Relaxed surfaces of As5Mn4Ba2MgK (P4mm)

Miller indices refer to the conventional cell with roughly a = 4.2 Å, c = 34.5 Å. A slab's termination, or an adsorbate's site, needn't be the most stable one. Unless it was free, the lattice is the bulk crystal's, which may come from another functional.

A (001) slab (10 As, 4 Ba, 2 K, 2 Mg and 8 Mn atoms), relaxed in r2SCAN+rVV10 with the first 17 atoms held:
26
Lattice="4.2171 0 0 0 4.2171 0 0 0 48.1227" pbc="T T F"
Ba 0 0 14.021
As 2.109 2.109 15.875
Mn 2.109 0 17.317
Mn 0 2.109 17.317
As 0 0 18.759
Ba 2.109 2.109 20.611
As 0 0 22.466
Mn 2.109 0 23.907
Mn 0 2.109 23.907
As 2.109 2.109 25.349
Ba 0 0 27.202
As 2.109 2.109 29.058
Mn 2.109 0 30.502
Mn 0 2.109 30.502
As 0 0 31.946
Ba 2.109 2.109 33.805
As 0 0 35.699
K 2.109 2.109 7.872
As 0 0 9.258
Mn 2.109 0 10.719
Mn 0 2.109 10.719
As 2.109 2.109 12.163
Mg 2.109 0 37.301
Mg 0 2.109 37.301
As 2.109 2.109 38.888
K 0 0 40.248

A (102) slab (30 As, 12 Ba, 6 K, 6 Mg and 24 Mn atoms), relaxed in r2SCAN+rVV10 with the first 30 atoms held:
78
Lattice="4.2171 0 0 0 35.5964 0 0 0 28.6588" pbc="T T F"
As 0 7.25 12.08
Mn 0 34.531 12.222
Mg 2.109 26.261 12.376
As 2.109 17.756 12.472
As 2.109 0.339 12.565
Mn 0 19.158 12.814
As 0 10.852 12.959
K 0 29.102 13.069
Mn 2.109 12.252 13.3
As 2.109 3.949 13.445
Ba 2.109 22.367 13.597
Mn 0 5.35 13.787
As 0 32.605 13.923
Ba 0 15.453 14.081
Mn 2.109 34.032 14.271
Mg 0 25.761 14.424
Ba 2.109 8.55 14.567
As 2.109 27.306 14.801
Mn 2.109 18.658 14.862
Ba 0 1.648 15.055
As 0 20.062 15.205
Mn 0 11.753 15.348
As 2.109 13.153 15.69
K 2.109 30.798 15.653
Mn 2.109 4.85 15.835
As 0 23.708 16.094
As 0 6.251 16.177
Mn 0 33.532 16.319
Mg 2.109 25.261 16.473
As 2.109 16.757 16.569
As 0 25.373 7.9
Mg 2.109 26.735 8.053
As 2.109 18.506 8.529
K 0 30.308 8.656
Mn 0 19.728 8.916
As 0 11.585 9.007
Mn 2.109 12.803 9.396
As 2.109 4.706 9.505
Ba 2.109 23.434 9.595
Mn 0 5.918 9.909
As 0 33.553 9.855
Ba 0 16.453 10.091
Mg 0 26.746 10.159
Mn 2.109 34.711 10.325
As 2.109 28.318 10.368
Ba 2.109 9.539 10.581
Mn 2.109 19.653 10.771
Ba 0 2.628 11.062
As 0 21.071 11.078
Mn 0 12.73 11.248
As 2.109 14.141 11.559
K 2.109 31.672 11.55
Mn 2.109 5.837 11.752
As 0 24.743 12.007
As 2.109 34.929 16.633
Mn 0 18.169 16.895
As 0 9.866 17.091
K 0 28.111 17.231
Mn 2.109 11.277 17.401
Ba 2.109 21.368 17.52
As 2.109 2.96 17.577
Mn 0 4.373 17.887
Ba 0 14.466 18.067
As 0 31.54 18.106
Mn 2.109 33.009 18.363
Ba 2.109 7.563 18.554
Mn 2.109 18.104 18.735
Mg 0 24.999 18.67
Ba 0 0.652 19.022
As 2.109 26.291 18.963
As 0 19.32 19.133
Mn 0 11.203 19.254
As 2.109 12.422 19.643
Mn 2.109 4.297 19.741
As 0 5.514 20.131
K 2.109 29.67 20.085
Mn 0 32.978 20.19
As 2.109 34.184 20.604
